Relaxed crystal structures

Ho2C2Se (C2/c), relaxed in r2SCAN:
{"group": "C2/c", "cell": {"a": 13.504, "b": 3.985, "c": 6.787, "beta": 102.89}, "sites": [["Ho", "8f", 0.1444, 0.1829, 0.1404], ["C", "8f", 0.2264, 0.374, 0.5342], ["Se", "4e", 0, 0.7143, 0.25]]}

CuBC4N4 (F-43m), relaxed in r2SCAN:
{"group": "F-43m", "cell": {"a": 10.784}, "sites": [["Cu", "4a", 0, 0, 0], ["B", "4c", 0.25, 0.25, 0.25], ["C", "16e", 0.1652, 0.1652, 0.1652], ["N", "16e", 0.1035, 0.1035, 0.1035]]}
